Relaxed surfaces of TiSc2O5 (Cmcm)

Miller indices refer to the conventional cell with roughly a = 3.9 Å, b = 10.1 Å, c = 10.4 Å. A slab's termination, or an adsorbate's site, needn't be the most stable one. Unless it was free, the lattice is the bulk crystal's, which may come from another functional.

A (011) slab (30 O, 12 Sc and 6 Ti atoms), relaxed in r2SCAN:
48
Lattice="3.8715 0 0 0 14.3684 0 0 0 25.4825" pbc="T T F"
O 0 11.133 7.56
O 1.936 13.363 7.747
Ti 1.936 11.605 7.977
Sc 0 8.979 8.062
O 1.936 9.427 8.183
O 0 7.006 8.506
O 1.936 2.71 8.808
Sc 1.936 0.63 8.906
O 0 0.914 9.41
Sc 0 3.129 9.461
O 1.936 11.525 9.78
O 0 9.042 10.105
Ti 0 6.822 10.256
O 0 4.964 10.357
Sc 1.936 9.471 10.434
O 1.936 7.31 10.786
O 1.936 0.289 11.041
O 0 2.578 11.424
Ti 0 0.728 11.457
Sc 1.936 12.483 11.533
O 0 13.038 11.789
O 1.936 10.488 12.18
Sc 0 4.419 12.438
O 0 6.56 12.494
O 1.936 4.694 12.988
Sc 1.936 6.834 13.044
O 0 0.765 13.302
O 1.936 12.584 13.694
Sc 0 13.139 13.95
Ti 1.936 10.526 14.025
O 1.936 8.675 14.058
O 0 10.965 14.442
O 0 3.944 14.697
Sc 0 1.782 15.049
O 1.936 6.289 15.125
Ti 1.936 4.432 15.227
O 1.936 2.212 15.377
O 0 14.098 15.703
Sc 1.936 8.125 16.022
O 1.936 10.34 16.073
Sc 0 10.624 16.576
O 0 8.543 16.674
O 1.936 4.248 16.976
O 0 1.827 17.3
Sc 1.936 2.275 17.421
Ti 0 14.017 17.506
O 0 12.26 17.735
O 1.936 0.121 17.923

A (023) slab (40 O, 16 Sc and 8 Ti atoms), relaxed in r2SCAN:
64
Lattice="3.8715 0 0 1.9358 18.3829 0 0 0 25.8992" pbc="T T F"
O 3.872 3.212 7.462
O 1.936 9.071 8.002
O 1.936 0.626 8.213
O 3.872 6.832 8.167
O 1.936 12.97 8.241
Sc 3.872 1.562 8.356
Ti 1.936 7.354 8.495
Sc 3.872 4.658 8.747
Sc 1.936 10.916 8.765
Sc 3.872 13.495 8.785
O 1.936 5.264 9.15
O 3.872 11.331 9.195
O 3.872 15.597 9.151
Ti 3.872 17.432 9.273
O 1.936 17.805 9.497
O 3.872 2.79 10.007
O 1.936 7.646 10.298
O 3.872 13.362 10.801
O 1.936 11.003 10.934
O 3.872 5.157 11.153
Sc 1.936 5.741 11.195
O 3.872 17.429 11.173
Ti 3.872 11.514 11.276
Sc 3.872 15.244 11.531
Ti 3.872 3.248 11.748
Sc 1.936 17.84 11.677
Sc 1.936 8.928 11.82
O 1.936 15.663 11.941
O 3.872 9.566 11.968
O 3.872 1.396 12.198
O 1.936 3.712 12.182
O 1.936 7.078 12.854
O 3.872 11.945 13.045
O 3.872 15.311 13.717
O 1.936 17.626 13.701
O 1.936 9.457 13.931
O 3.872 3.359 13.959
Sc 3.872 10.095 14.079
Sc 3.872 1.183 14.222
Ti 1.936 15.775 14.152
Sc 1.936 3.778 14.368
Ti 1.936 7.509 14.623
O 1.936 1.593 14.726
Sc 3.872 13.282 14.704
O 1.936 13.866 14.746
O 3.872 8.019 14.966
O 1.936 5.661 15.098
O 3.872 11.377 15.601
O 1.936 16.233 15.892
O 3.872 1.218 16.402
Ti 1.936 1.591 16.626
O 1.936 3.425 16.748
O 1.936 7.692 16.704
O 3.872 13.759 16.749
Sc 1.936 5.527 17.114
Sc 3.872 8.107 17.134
Sc 1.936 14.364 17.152
Ti 3.872 11.669 17.404
Sc 1.936 17.461 17.543
O 1.936 0.013 17.686
O 3.872 6.053 17.658
O 1.936 12.19 17.732
O 3.872 9.952 17.897
O 1.936 15.811 18.437
